Relaxed point defects in Sr4Sc2O6Te (I4/mmm)

Each is one defect in a periodic cell, named by the atoms that it adds and removes. Nearby atoms may have rearranged, and its site needn't be the most stable one. Unless it was free, the lattice is the bulk crystal's, which may come from another functional.

One O vacancy (O53Sc18Sr36Te9, charge +2), relaxed in r2SCAN+rVV10:
116
Lattice="12.2481 0 0 0 12.2481 0 6.1241 6.1241 13.4718" pbc="T T T"
Te 4.084 8.17 0.03
Te 8.163 8.17 0.032
Te 12.25 8.165 0.046
Te 12.25 4.037 0.125
Te 12.246 12.288 0.129
Sr 2.247 2.04 1.698
Sr 10 2.041 1.698
Sr 6.126 2.04 1.849
Sr 2.051 6.131 1.842
Sr 10.199 6.133 1.843
Sr 2.052 10.198 1.845
Sr 10.2 10.198 1.846
Sr 6.127 6.131 1.875
Sr 6.127 10.202 1.877
O 4.16 2.04 3.391
O 8.09 2.04 3.406
O 1.978 3.872 3.371
O 10.271 3.873 3.368
O 6.126 4.125 3.409
O 4.019 6.111 3.406
O 8.232 6.113 3.402
O 2.016 8.164 3.35
O 10.238 8.165 3.364
O 4.019 10.22 3.41
O 8.233 10.218 3.402
O 6.127 12.205 3.413
O 1.978 12.459 3.373
O 10.272 12.459 3.371
O 12.249 6.102 3.544
O 6.125 8.166 3.529
O 12.25 10.226 3.55
Sc 4.077 4.068 3.708
Sc 8.173 4.07 3.709
Sc 12.249 4.172 3.712
Sc 4.063 8.165 3.715
Sc 8.188 8.165 3.713
Sc 12.249 12.157 3.716
Sc 4.077 12.262 3.712
Sc 8.174 12.26 3.713
Sc 12.252 8.163 3.753
Sr 6.126 6.023 5.385
Sr 10.122 6.197 5.422
Sr 14.365 6.209 5.425
Sr 10.121 10.134 5.423
Sr 14.365 10.119 5.425
Sr 6.127 10.307 5.385
Sr 6.114 14.289 5.383
Sr 10.178 14.292 5.449
Sr 14.321 14.29 5.448
O 12.246 3.711 5.616
O 12.246 12.627 5.617
O 4.121 4.117 5.677
O 8.144 4.144 5.677
O 3.847 8.163 5.69
O 8.396 8.168 5.689
O 12.279 8.163 5.718
O 4.121 12.217 5.68
O 8.141 12.181 5.68
O 14.206 5.947 7.767
O 10.303 5.978 7.766
O 6.124 6.307 7.758
O 6.116 10.023 7.755
O 10.314 10.355 7.764
O 14.207 10.381 7.767
O 6.147 14.289 7.779
O 9.994 14.287 7.811
O 14.489 14.292 7.812
Sr 12.252 4.113 8.048
Sr 12.249 12.22 8.047
Sr 4.032 4.033 8.092
Sr 8.205 4.026 8.092
Sr 4.177 8.167 8.086
Sr 8.074 8.163 8.085
Sr 12.239 8.168 8.118
Sr 4.034 12.298 8.093
Sr 8.205 12.307 8.093
Sc 6.124 6.129 9.728
Sc 10.216 6.106 9.737
Sc 14.284 6.105 9.737
Sc 6.124 10.203 9.724
Sc 10.216 10.229 9.736
Sc 14.284 10.23 9.738
Sc 6.125 14.291 9.757
Sc 10.19 14.291 9.782
Sc 14.304 14.291 9.783
O 8.166 6.132 10.044
O 16.332 6.132 10.048
O 10.214 8.168 9.978
O 14.284 8.167 9.968
O 8.166 10.201 10.036
O 16.332 10.202 10.049
O 6.125 12.233 10.043
O 12.247 14.292 9.969
O 6.126 16.347 10.045
O 12.25 6.121 10.089
O 6.124 8.167 10.137
O 12.251 10.215 10.089
O 10.194 12.257 10.105
O 14.304 12.259 10.112
O 8.148 14.289 10.138
O 16.349 14.29 10.126
O 10.194 16.325 10.104
O 14.304 16.324 10.114
Sr 8.178 8.169 11.559
Sr 12.249 8.17 11.578
Sr 16.32 8.169 11.563
Sr 8.158 12.238 11.602
Sr 16.343 12.241 11.604
Sr 12.249 12.262 11.59
Sr 8.158 16.341 11.604
Sr 12.249 16.321 11.591
Sr 16.344 16.339 11.605
Te 10.226 10.231 13.451
Te 14.276 10.225 13.454
Te 10.227 18.348 13.454
Te 14.272 18.35 13.457

One O vacancy (O53Sc18Sr36Te9, charge +1, atomic moments summing to 0.4 μB), relaxed in r2SCAN+rVV10:
116
Lattice="12.2481 0 0 0 12.2481 0 6.1241 6.1241 13.4718" pbc="T T T"
Te 12.249 4.057 0.049
Te 4.085 8.169 0.02
Te 8.165 8.167 0.016
Te 12.249 8.165 0.025
Te 12.245 12.27 0.054
Sr 2.151 2.042 1.779
Sr 10.096 2.041 1.781
Sr 6.126 2.042 1.861
Sr 2.045 6.117 1.861
Sr 6.126 6.133 1.876
Sr 10.206 6.118 1.86
Sr 2.045 10.213 1.864
Sr 6.126 10.201 1.878
Sr 10.206 10.212 1.863
O 4.133 2.041 3.417
O 8.116 2.041 3.437
O 2.019 3.972 3.405
O 10.231 3.974 3.399
O 6.126 4.113 3.389
O 4.048 6.121 3.408
O 8.203 6.123 3.399
O 2.022 8.165 3.352
O 10.231 8.165 3.366
O 4.047 10.21 3.411
O 8.203 10.208 3.399
O 6.126 12.22 3.389
O 2.019 12.36 3.405
O 10.231 12.358 3.401
O 12.249 6.093 3.5
O 6.124 8.167 3.531
O 12.249 10.236 3.504
Sc 4.085 4.077 3.718
Sc 8.165 4.08 3.718
Sc 12.249 4.106 3.719
Sc 4.065 8.165 3.725
Sc 8.184 8.165 3.723
Sc 12.251 8.164 3.733
Sc 12.249 12.224 3.718
Sc 4.084 12.255 3.721
Sc 8.165 12.252 3.721
Sr 6.126 6.026 5.386
Sr 10.146 6.176 5.401
Sr 14.339 6.19 5.403
Sr 14.339 10.139 5.404
Sr 10.145 10.154 5.401
Sr 6.127 10.306 5.386
Sr 6.113 14.29 5.387
Sr 10.213 14.291 5.432
Sr 14.286 14.29 5.432
O 12.244 3.771 5.653
O 4.163 4.131 5.69
O 8.109 4.168 5.689
O 3.84 8.164 5.697
O 8.4 8.167 5.696
O 12.282 8.162 5.704
O 4.165 12.203 5.691
O 8.106 12.161 5.691
O 12.245 12.563 5.652
O 10.32 5.998 7.764
O 14.197 5.96 7.764
O 6.122 6.318 7.762
O 6.117 10.012 7.761
O 10.327 10.335 7.763
O 14.198 10.369 7.765
O 6.152 14.288 7.78
O 9.99 14.288 7.799
O 14.493 14.29 7.8
Sr 4.036 4.036 8.088
Sr 8.2 4.026 8.088
Sr 12.251 4.13 8.058
Sr 4.172 8.167 8.084
Sr 8.079 8.164 8.083
Sr 12.237 8.169 8.1
Sr 12.251 12.202 8.057
Sr 4.038 12.295 8.089
Sr 8.199 12.306 8.089
Sc 6.124 6.131 9.733
Sc 10.217 6.111 9.734
Sc 14.283 6.109 9.733
Sc 6.124 10.2 9.732
Sc 10.217 10.224 9.733
Sc 14.283 10.225 9.736
Sc 6.126 14.29 9.756
Sc 10.192 14.291 9.768
Sc 14.303 14.291 9.77
O 8.17 6.131 10.028
O 16.328 6.13 10.034
O 10.218 8.168 9.983
O 14.281 8.167 9.969
O 8.17 10.201 10.024
O 16.329 10.202 10.035
O 6.126 12.234 10.024
O 12.248 14.291 9.966
O 6.126 16.345 10.025
O 12.25 6.12 10.092
O 6.125 8.166 10.133
O 12.251 10.215 10.093
O 10.2 12.256 10.094
O 14.299 12.258 10.102
O 8.152 14.289 10.128
O 16.347 14.29 10.114
O 10.199 16.326 10.092
O 14.299 16.324 10.102
Sr 8.178 8.168 11.572
Sr 12.249 8.169 11.582
Sr 16.32 8.168 11.575
Sr 8.16 12.238 11.6
Sr 16.342 12.24 11.6
Sr 12.249 12.257 11.594
Sr 8.16 16.34 11.601
Sr 12.248 16.326 11.594
Sr 16.341 16.339 11.6
Te 10.212 6.123 13.465
Te 14.283 6.122 13.467
Te 10.214 10.207 13.467
Te 14.286 10.209 13.464

One Te vacancy (O54Sc18Sr36Te8, charge +2), relaxed in r2SCAN+rVV10:
116
Lattice="12.2481 0 0 0 12.2481 0 6.1241 6.1241 13.4718" pbc="T T T"
Sr 2.093 2.094 1.917
Sr 6.124 2.053 1.875
Sr 10.152 2.09 1.919
Sr 2.052 6.123 1.874
Sr 6.124 6.123 1.862
Sr 10.193 6.124 1.875
Sr 2.093 10.151 1.917
Sr 6.124 10.193 1.875
Sr 10.152 10.153 1.923
O 12.247 2.027 3.33
O 12.247 10.219 3.33
O 2.026 12.248 3.322
O 10.22 12.247 3.334
O 4.088 2.044 3.405
O 8.159 2.043 3.409
O 2.043 4.088 3.405
O 6.124 4.081 3.408
O 10.203 4.087 3.404
O 4.082 6.124 3.409
O 8.165 6.124 3.406
O 12.247 6.123 3.379
O 2.043 8.157 3.403
O 6.123 8.165 3.407
O 10.202 8.158 3.412
O 4.088 10.203 3.403
O 8.158 10.203 3.408
O 6.123 12.247 3.383
Sc 4.091 4.092 3.727
Sc 8.156 4.091 3.727
Sc 12.248 4.079 3.713
Sc 4.09 8.156 3.727
Sc 8.155 8.155 3.73
Sc 12.248 8.167 3.716
Sc 4.077 12.247 3.712
Sc 8.167 12.247 3.717
Sc 12.249 12.247 3.751
Sr 6.127 6.122 5.383
Sr 10.203 6.121 5.384
Sr 14.292 6.126 5.386
Sr 6.124 10.2 5.384
Sr 10.191 10.196 5.397
Sr 14.308 10.187 5.4
Sr 6.125 14.297 5.383
Sr 10.194 14.305 5.397
Sr 14.308 14.303 5.397
O 4.077 4.073 5.694
O 8.169 4.077 5.694
O 12.242 4.06 5.681
O 4.071 8.177 5.695
O 8.163 8.167 5.697
O 12.255 8.186 5.683
O 4.046 12.246 5.68
O 8.192 12.242 5.684
O 12.25 12.246 5.697
O 6.122 6.115 7.766
O 10.181 6.129 7.777
O 14.313 6.119 7.78
O 6.115 10.186 7.776
O 10.204 10.204 7.767
O 14.296 10.197 7.77
O 6.125 14.312 7.777
O 10.206 14.285 7.768
O 14.291 14.3 7.769
Sr 4.066 4.067 8.064
Sr 8.177 4.067 8.065
Sr 12.252 4.075 8.075
Sr 4.067 8.186 8.066
Sr 8.185 8.178 8.066
Sr 12.25 8.171 8.077
Sr 4.077 12.245 8.075
Sr 8.174 12.248 8.077
Sr 12.246 12.248 8.079
Sc 6.122 6.122 9.713
Sc 10.205 6.123 9.744
Sc 14.292 6.123 9.748
Sc 6.123 10.204 9.744
Sc 10.217 10.216 9.734
Sc 14.279 10.215 9.737
Sc 6.123 14.29 9.745
Sc 10.217 14.278 9.735
Sc 14.279 14.279 9.736
O 8.168 10.212 10.048
O 10.212 16.327 10.049
O 8.151 6.123 10.129
O 12.248 6.123 10.08
O 16.343 6.123 10.135
O 6.124 8.152 10.127
O 10.213 8.168 10.052
O 14.284 8.167 10.054
O 12.248 10.205 10.057
O 16.327 10.212 10.056
O 6.123 12.247 10.081
O 10.207 12.247 10.058
O 14.291 12.247 10.053
O 8.169 14.282 10.051
O 12.248 14.289 10.057
O 16.328 14.282 10.054
O 6.125 16.342 10.132
O 14.283 16.327 10.058
Sr 8.218 8.219 11.537
Sr 16.279 8.217 11.542
Sr 8.218 16.276 11.54
Sr 16.28 16.277 11.543
Sr 12.248 8.177 11.585
Sr 8.177 12.246 11.585
Sr 12.249 12.247 11.599
Sr 16.318 12.247 11.587
Sr 12.247 16.318 11.585
Te 10.05 6.124 13.464
Te 14.447 6.123 13.469
Te 6.127 10.048 13.464
Te 10.208 10.206 13.467
Te 14.285 10.203 13.465
Te 10.206 14.29 13.463
Te 14.282 14.288 13.468
Te 6.128 14.445 13.467

One Te vacancy (O54Sc18Sr36Te8, charge +1, atomic moments summing to 0.2 μB), relaxed in r2SCAN+rVV10:
116
Lattice="12.2481 0 0 0 12.2481 0 6.1241 6.1241 13.4718" pbc="T T T"
Sr 6.123 2.043 1.871
Sr 2.056 2.056 1.892
Sr 10.19 2.055 1.893
Sr 2.044 6.123 1.87
Sr 6.123 6.123 1.863
Sr 10.203 6.123 1.871
Sr 2.056 10.191 1.892
Sr 6.123 10.203 1.87
Sr 10.19 10.19 1.894
O 4.083 2.04 3.398
O 8.164 2.04 3.401
O 12.247 2.033 3.375
O 2.04 4.083 3.401
O 6.124 4.08 3.405
O 10.206 4.082 3.398
O 4.081 6.124 3.407
O 8.166 6.123 3.405
O 12.247 6.124 3.394
O 2.04 8.164 3.397
O 6.123 8.166 3.404
O 10.206 8.164 3.404
O 4.082 10.207 3.399
O 8.163 10.206 3.399
O 12.247 10.214 3.374
O 2.033 12.248 3.37
O 6.123 12.248 3.398
O 10.214 12.247 3.375
Sc 4.084 4.084 3.716
Sc 8.163 4.084 3.716
Sc 12.248 4.08 3.718
Sc 4.083 8.163 3.717
Sc 8.162 8.163 3.718
Sc 12.248 8.167 3.719
Sc 4.079 12.248 3.718
Sc 8.167 12.247 3.719
Sc 12.249 12.247 3.746
Sr 6.126 6.123 5.37
Sr 10.203 6.121 5.38
Sr 14.292 6.126 5.381
Sr 6.125 10.199 5.381
Sr 10.196 10.2 5.391
Sr 14.301 10.195 5.393
Sr 6.123 14.298 5.38
Sr 10.198 14.299 5.391
Sr 14.302 14.296 5.392
O 4.076 4.069 5.688
O 8.173 4.074 5.689
O 12.24 4.071 5.689
O 4.07 8.176 5.689
O 8.166 8.174 5.69
O 12.254 8.176 5.69
O 4.057 12.249 5.689
O 8.182 12.242 5.69
O 12.249 12.246 5.707
O 6.124 6.116 7.756
O 10.189 6.131 7.771
O 14.304 6.119 7.772
O 6.115 10.195 7.771
O 10.202 10.198 7.772
O 14.3 10.194 7.774
O 6.126 14.301 7.772
O 10.201 14.288 7.773
O 14.293 14.303 7.774
Sr 4.072 4.074 8.069
Sr 8.171 4.074 8.07
Sr 12.252 4.074 8.08
Sr 4.072 8.179 8.07
Sr 8.178 8.172 8.071
Sr 12.248 8.17 8.081
Sr 4.079 12.244 8.08
Sr 8.172 12.249 8.081
Sr 12.245 12.248 8.091
Sc 6.123 6.122 9.717
Sc 10.205 6.123 9.742
Sc 14.292 6.123 9.744
Sc 6.123 10.204 9.742
Sc 10.209 10.208 9.744
Sc 14.287 10.207 9.746
Sc 6.123 14.29 9.743
Sc 10.209 14.286 9.745
Sc 14.287 14.287 9.746
O 8.158 6.123 10.087
O 12.248 6.123 10.064
O 16.338 6.123 10.088
O 6.124 8.157 10.085
O 10.207 8.165 10.061
O 14.289 8.163 10.061
O 8.165 10.206 10.056
O 12.248 10.204 10.056
O 16.331 10.206 10.063
O 6.124 12.247 10.067
O 10.205 12.246 10.057
O 14.291 12.247 10.053
O 8.165 14.288 10.059
O 12.247 14.29 10.057
O 16.331 14.288 10.06
O 6.124 16.337 10.088
O 10.207 16.33 10.056
O 14.288 16.33 10.064
Sr 8.182 8.181 11.567
Sr 12.248 8.168 11.59
Sr 16.315 8.18 11.568
Sr 8.169 12.247 11.589
Sr 12.248 12.247 11.597
Sr 16.327 12.247 11.59
Sr 8.182 16.314 11.567
Sr 12.247 16.327 11.589
Sr 16.315 16.314 11.569
Te 10.118 6.127 13.465
Te 14.378 6.122 13.469
Te 6.125 10.118 13.466
Te 10.21 10.21 13.466
Te 14.286 10.208 13.465
Te 10.207 14.285 13.463
Te 14.288 14.282 13.465
Te 6.121 14.376 13.466

One Sr vacancy (O54Sc18Sr35Te9, charge -2), loosely relaxed in r2SCAN+rVV10:
116
Lattice="12.2481 0 0 0 12.2481 0 6.1241 6.1241 13.4718" pbc="T T T"
Te 4.096 4.093 0.003
Te 8.16 4.092 0.002
Te 12.242 4.087 0.026
Te 4.097 8.152 0.005
Te 12.254 8.16 0.024
Te 4.095 12.24 0.03
Te 8.159 12.249 0.027
Sr 6.126 6.124 1.826
Sr 6.126 2.016 1.89
Sr 2.065 2.061 1.871
Sr 10.185 2.059 1.877
Sr 2.023 6.123 1.883
Sr 10.228 6.123 1.888
Sr 2.064 10.183 1.868
Sr 6.128 10.228 1.891
Sr 10.184 10.182 1.876
O 12.25 2.05 3.307
O 6.124 4.069 3.336
O 4.073 6.123 3.343
O 8.177 6.122 3.342
O 6.126 8.177 3.338
O 12.25 10.194 3.308
O 2.052 12.245 3.299
O 10.198 12.245 3.302
O 4.101 2.041 3.444
O 8.148 2.041 3.443
O 2.045 4.1 3.436
O 10.206 4.099 3.445
O 2.045 8.146 3.441
O 10.205 8.145 3.442
O 4.1 10.205 3.437
O 8.149 10.205 3.45
O 12.251 6.121 3.554
O 6.125 12.248 3.584
Sc 12.249 12.246 3.559
Sc 4.091 4.09 3.708
Sc 8.158 4.09 3.71
Sc 4.092 8.156 3.707
Sc 8.158 8.155 3.712
Sc 12.25 4.055 3.765
Sc 12.249 8.188 3.764
Sc 4.055 12.247 3.775
Sc 8.196 12.248 3.779
Sr 6.125 6.123 5.417
Sr 10.095 6.127 5.378
Sr 14.397 6.12 5.377
Sr 6.116 10.079 5.379
Sr 6.125 14.419 5.38
Sr 10.348 10.34 5.474
Sr 14.153 10.338 5.472
O 12.251 12.247 5.519
Sr 10.348 14.153 5.47
Sr 14.154 14.155 5.47
O 12.261 3.844 5.718
O 4.23 4.215 5.673
O 8.015 4.215 5.674
O 4.231 8.035 5.672
O 8.023 8.026 5.676
O 12.249 8.394 5.718
O 3.801 12.239 5.724
O 8.455 12.25 5.728
O 6.119 6.126 7.801
O 10.26 6.117 7.772
O 14.246 6.129 7.773
O 9.961 9.924 7.758
O 14.528 9.916 7.755
O 6.138 10.293 7.768
O 6.12 14.196 7.769
O 9.972 14.583 7.755
O 14.552 14.555 7.756
Sr 4.069 4.083 8.078
Sr 8.181 4.084 8.077
Sr 12.243 4.091 8.085
Sr 4.067 8.163 8.077
Sr 8.179 8.166 8.079
Sr 12.25 8.16 8.087
Sr 8.144 12.243 8.087
Sr 4.102 12.253 8.085
Sc 10.223 10.217 9.672
Sc 14.278 10.215 9.668
Sc 10.222 14.279 9.669
Sc 14.279 14.276 9.67
Sc 6.125 6.123 9.752
Sc 10.212 6.125 9.762
Sc 14.288 6.122 9.763
Sc 6.125 10.21 9.757
Sc 6.125 14.284 9.757
O 10.122 12.248 10.046
O 8.171 6.122 10.071
O 12.25 6.123 10.081
O 16.328 6.125 10.077
O 6.126 8.171 10.066
O 10.201 8.158 10.107
O 14.299 8.157 10.109
O 12.25 10.119 10.058
O 8.162 10.199 10.096
O 16.337 10.199 10.091
O 6.126 12.247 10.094
O 14.377 12.246 10.051
O 8.162 14.297 10.09
O 16.338 14.292 10.098
O 12.25 14.376 10.056
O 6.127 16.324 10.065
O 10.202 16.338 10.107
O 14.297 16.335 10.101
Sr 12.247 12.246 11.387
Sr 8.18 8.18 11.594
Sr 12.25 8.173 11.604
Sr 16.32 8.182 11.595
Sr 8.177 12.248 11.6
Sr 16.325 12.245 11.602
Sr 8.182 16.314 11.595
Sr 12.249 16.323 11.606
Sr 16.319 16.313 11.59
Te 14.274 14.274 13.47
Te 6.125 18.369 13.467

One Sc vacancy (O54Sc17Sr36Te9, charge -3), relaxed in r2SCAN+rVV10:
116
Lattice="12.2481 0 0 0 12.2481 0 6.1241 6.1241 13.4718" pbc="T T T"
Sr 6.121 2.058 1.861
Sr 2.058 6.122 1.861
Sr 6.122 6.124 1.865
Sr 10.189 6.123 1.861
Sr 6.122 10.19 1.861
Sr 1.943 1.944 1.998
Sr 10.304 1.944 1.998
Sr 1.942 10.304 1.998
Sr 10.303 10.303 2
O 12.247 6.123 3.241
O 6.122 12.248 3.243
O 6.123 4.093 3.323
O 4.092 6.123 3.325
O 8.154 6.124 3.323
O 6.122 8.156 3.322
O 4.122 2.058 3.425
O 8.124 2.058 3.425
O 2.057 4.123 3.429
O 10.19 4.122 3.424
O 2.057 8.125 3.422
O 10.19 8.125 3.429
O 4.121 10.191 3.426
O 8.124 10.191 3.425
O 12.247 2.169 3.48
O 12.247 10.078 3.482
O 2.168 12.248 3.477
O 10.078 12.249 3.479
Sc 4.087 4.088 3.74
Sc 8.16 4.088 3.736
Sc 12.248 4.133 3.748
Sc 12.249 8.113 3.748
Sc 4.087 8.16 3.736
Sc 8.159 8.16 3.738
Sc 4.131 12.249 3.747
Sc 8.113 12.249 3.747
Sr 10.498 10.501 5.286
Sr 14.007 10.492 5.287
Sr 10.492 14.007 5.287
Sr 14 13.998 5.287
Sr 6.124 6.125 5.411
Sr 10.188 6.121 5.392
Sr 14.309 6.128 5.393
Sr 6.123 10.185 5.391
Sr 6.125 14.313 5.392
O 4.242 4.234 5.701
O 8.015 4.233 5.699
O 12.238 4.261 5.727
O 4.23 8.015 5.699
O 8.006 8.014 5.699
O 12.259 7.981 5.727
O 4.252 12.245 5.727
O 7.987 12.251 5.726
O 12.249 12.251 5.913
O 6.124 6.128 7.838
O 10.138 6.13 7.788
O 14.363 6.119 7.789
O 6.124 10.14 7.787
O 10.209 10.201 7.756
O 14.29 10.206 7.758
O 10.202 14.295 7.757
O 14.293 14.297 7.758
O 6.126 14.355 7.788
Sr 4.099 4.102 8.053
Sr 8.149 4.1 8.054
Sr 12.249 4.084 8.072
Sr 4.102 8.147 8.054
Sr 8.148 8.148 8.052
Sr 12.245 8.165 8.071
Sr 4.085 12.249 8.072
Sr 8.162 12.25 8.072
Sr 12.25 12.248 8.203
Sc 10.202 10.201 9.727
Sc 14.296 10.201 9.728
Sc 10.201 14.297 9.727
Sc 14.297 14.297 9.728
Sc 6.125 6.125 9.804
Sc 10.194 6.125 9.754
Sc 14.304 6.124 9.755
Sc 6.125 10.194 9.754
Sc 6.125 14.303 9.755
O 12.249 6.125 10.02
O 6.125 12.248 10.021
O 8.169 6.124 10.09
O 16.329 6.124 10.092
O 6.124 8.169 10.091
O 10.213 8.168 10.056
O 14.284 8.168 10.052
O 8.168 10.213 10.052
O 12.249 10.209 10.058
O 16.33 10.212 10.055
O 10.209 12.249 10.054
O 14.29 12.249 10.055
O 8.168 14.284 10.053
O 12.249 14.29 10.054
O 16.33 14.284 10.055
O 6.124 16.329 10.089
O 10.212 16.331 10.053
O 14.284 16.33 10.059
Sr 8.172 8.173 11.613
Sr 12.248 8.169 11.588
Sr 16.325 8.173 11.613
Sr 8.169 12.249 11.587
Sr 12.249 12.25 11.612
Sr 16.331 12.248 11.588
Sr 8.172 16.324 11.612
Sr 12.247 16.33 11.588
Sr 16.325 16.324 11.615
Te 6.116 6.128 13.366
Te 10.204 6.13 13.422
Te 14.294 6.124 13.427
Te 6.124 10.197 13.423
Te 10.196 10.189 13.426
Te 14.303 10.188 13.428
Te 6.12 14.296 13.425
Te 10.195 14.304 13.428
Te 14.305 14.308 13.429

One interstitial O atom (O55Sc18Sr36Te9, charge -2), relaxed in r2SCAN+rVV10:
118
Lattice="12.2481 0 0 0 12.2481 0 6.1241 6.1241 13.4718" pbc="T T T"
Te 8.162 0.007 0.001
Te 12.246 0 0
Te 4.084 8.166 0.003
Te 8.18 8.16 0.035
Te 12.238 8.161 0.032
Sr 2.026 2.04 1.834
Sr 6.134 2.038 1.835
Sr 2.028 6.096 1.843
Sr 6.135 6.097 1.842
Sr 2.029 10.237 1.841
Sr 6.136 10.236 1.84
Sr 10.207 2.04 1.88
Sr 10.206 6.144 1.97
Sr 10.206 10.19 1.97
O 2.066 8.166 3.186
O 6.097 8.166 3.184
O 4.08 2.04 3.322
O 8.164 2.04 3.341
O 12.246 2.042 3.34
O 2.042 4.07 3.362
O 6.121 4.069 3.356
O 10.204 4.07 3.437
O 4.082 6.105 3.388
O 4.082 10.225 3.382
O 2.04 12.261 3.362
O 6.121 12.26 3.367
O 10.205 12.261 3.432
O 8.141 6.12 3.468
O 12.27 6.119 3.466
O 10.206 8.165 3.543
O 8.142 10.209 3.467
O 12.271 10.21 3.47
Sc 4.082 8.166 3.589
Sc 4.082 4.054 3.686
Sc 8.152 4.064 3.743
Sc 12.257 4.065 3.742
Sc 4.08 12.275 3.688
Sc 8.154 12.264 3.74
Sc 12.256 12.266 3.742
Sc 8.081 8.165 3.776
Sc 12.33 8.165 3.774
Sr 6.034 6.143 5.378
Sr 14.378 6.147 5.379
Sr 6.03 10.188 5.379
Sr 14.38 10.185 5.378
Sr 6.13 14.295 5.411
Sr 10.209 14.287 5.441
Sr 14.282 14.291 5.413
Sr 10.212 6.167 5.514
Sr 10.201 10.172 5.514
O 4.078 8.169 5.588
O 7.506 8.168 5.649
O 8.078 3.921 5.701
O 12.327 3.922 5.7
O 4.089 4.02 5.656
O 12.899 8.161 5.65
O 4.077 12.301 5.658
O 8.102 12.4 5.7
O 12.315 12.417 5.7
O 10.201 8.167 6.735
O 10.207 5.463 7.813
O 14.469 6.048 7.769
O 5.955 6.064 7.769
O 5.968 10.28 7.77
O 14.426 10.287 7.769
O 10.22 10.859 7.822
O 6.066 14.279 7.81
O 14.35 14.289 7.812
O 10.204 14.289 7.879
Sr 4.087 8.163 8.028
Sr 8.196 8.169 7.955
Sr 12.206 8.186 7.953
Sr 8.188 3.99 8.09
Sr 12.228 3.993 8.09
Sr 4.082 4.094 8.056
Sr 4.081 12.243 8.059
Sr 8.191 12.341 8.092
Sr 12.237 12.337 8.091
Sc 10.209 6.043 9.686
Sc 6.108 6.117 9.728
Sc 14.309 6.117 9.726
Sc 6.107 10.22 9.729
Sc 14.307 10.221 9.729
Sc 10.209 10.291 9.698
Sc 6.098 14.29 9.78
Sc 14.318 14.292 9.783
O 10.21 8.167 9.925
Sc 10.209 14.291 9.879
O 8.164 6.102 9.995
O 12.254 6.103 9.995
O 6.113 8.169 10.038
O 14.302 8.168 10.034
O 8.164 10.23 9.998
O 12.254 10.229 10.011
O 16.333 6.128 10.131
O 16.331 10.209 10.126
O 6.112 12.251 10.11
O 14.303 12.252 10.111
O 8.148 14.291 10.083
O 12.268 14.292 10.082
O 16.332 14.291 10.147
O 6.114 16.332 10.1
O 14.303 16.332 10.106
O 10.206 12.276 10.283
O 10.207 16.307 10.279
Sr 8.188 8.164 11.497
Sr 12.228 8.163 11.502
Sr 16.332 8.166 11.588
Sr 8.138 12.237 11.627
Sr 12.274 12.238 11.626
Sr 16.333 12.239 11.634
Sr 8.139 16.345 11.625
Sr 12.274 16.345 11.623
Sr 16.334 16.349 11.631
Te 10.207 6.137 13.439
Te 10.209 10.193 13.439
Te 14.296 10.21 13.469
Te 18.364 10.213 13.47

One interstitial Te atom (O54Sc18Sr36Te10, charge -2), loosely relaxed in r2SCAN+rVV10:
118
Lattice="12.2481 0 0 0 12.2481 0 6.1241 6.1241 13.4718" pbc="T T T"
Te 4.09 4.095 0.014
Te 4.091 12.231 0.018
Sr 2.065 2.041 1.784
Sr 6.1 2.04 1.789
Sr 10.207 2.04 1.818
Sr 1.996 6.141 1.858
Sr 6.172 6.143 1.861
Sr 1.995 10.193 1.857
Sr 6.173 10.191 1.862
Sr 10.206 6.179 1.977
Sr 10.207 10.153 1.973
O 8.127 2.042 3.22
O 12.287 2.043 3.217
O 2.029 8.167 3.202
O 6.139 8.166 3.203
O 4.083 2.042 3.331
O 10.209 8.167 3.326
O 10.208 4.014 3.378
O 2.053 4.071 3.352
O 6.114 4.071 3.357
O 4.083 6.11 3.387
O 4.083 10.222 3.386
O 2.053 12.261 3.354
O 6.114 12.261 3.361
O 10.208 12.315 3.378
O 8.162 6.112 3.556
O 12.253 6.111 3.553
Sc 4.083 8.165 3.575
O 8.163 10.22 3.556
O 12.253 10.222 3.552
Sc 8.123 4.032 3.67
Sc 12.294 4.031 3.666
Sc 4.083 4.057 3.664
Sc 4.083 12.276 3.663
Sc 8.125 12.301 3.668
Sc 12.293 12.303 3.665
Sc 8.161 8.166 3.975
Sc 12.255 8.167 3.964
Sr 5.962 6.133 5.365
Sr 14.449 6.14 5.362
Sr 5.962 10.2 5.364
Sr 14.449 10.195 5.362
Sr 10.214 10.841 5.45
Sr 6.123 14.291 5.403
Sr 10.21 14.287 5.441
Sr 14.296 14.29 5.403
Sr 10.212 5.479 5.452
O 8.165 3.823 5.649
O 12.255 3.823 5.647
O 4.075 8.167 5.568
O 8.171 12.508 5.648
O 12.252 12.509 5.645
O 4.082 4.023 5.654
O 7.192 8.167 5.706
O 13.205 8.168 5.703
O 4.08 12.309 5.653
Te 10.195 8.157 6.722
O 10.215 5.158 7.767
O 5.859 6.126 7.824
O 14.541 6.123 7.821
O 5.859 10.209 7.825
O 14.539 10.212 7.822
O 10.217 11.164 7.765
O 6.064 14.29 7.817
O 14.348 14.29 7.819
O 10.203 14.287 7.901
Sr 4.079 8.165 8.027
Sr 7.523 8.168 8.019
Sr 12.873 8.169 8.016
Sr 8.18 3.922 8.106
Sr 12.245 3.924 8.106
Sr 4.083 4.08 8.067
Sr 4.081 12.252 8.066
Sr 8.186 12.41 8.106
Sr 12.243 12.408 8.105
Sc 10.206 6.116 9.501
Sc 10.207 10.217 9.504
Sc 6.07 6.082 9.803
Sc 14.339 6.083 9.8
Sc 6.07 10.252 9.804
Sc 14.339 10.251 9.803
Sc 6.098 14.29 9.806
Sc 14.317 14.291 9.81
O 8.151 6.121 9.913
O 12.26 6.12 9.918
O 8.151 10.213 9.915
O 12.261 10.213 9.921
Sc 10.208 14.292 9.895
O 6.056 8.167 10.094
O 10.208 8.168 10.132
O 14.354 8.167 10.088
O 6.111 12.261 10.114
O 14.301 12.26 10.115
O 8.151 14.292 10.082
O 12.263 14.292 10.082
O 16.331 14.291 10.139
O 6.113 16.322 10.111
O 14.301 16.322 10.111
O 16.328 6.089 10.248
O 16.328 10.246 10.251
O 10.204 12.237 10.266
O 10.204 16.345 10.27
Sr 8.222 8.166 11.493
Sr 12.19 8.166 11.494
Sr 8.18 12.205 11.61
Sr 12.229 12.202 11.61
Sr 8.179 16.379 11.612
Sr 12.23 16.38 11.611
Sr 16.33 8.168 11.651
Sr 16.333 12.272 11.682
Sr 16.333 16.312 11.68
Te 6.132 14.286 13.442
Te 14.28 14.289 13.44
Te 6.126 6.121 13.466
Te 14.28 6.123 13.466
Te 14.284 10.216 13.469
Te 18.369 10.214 13.468
Te 10.209 14.292 13.465
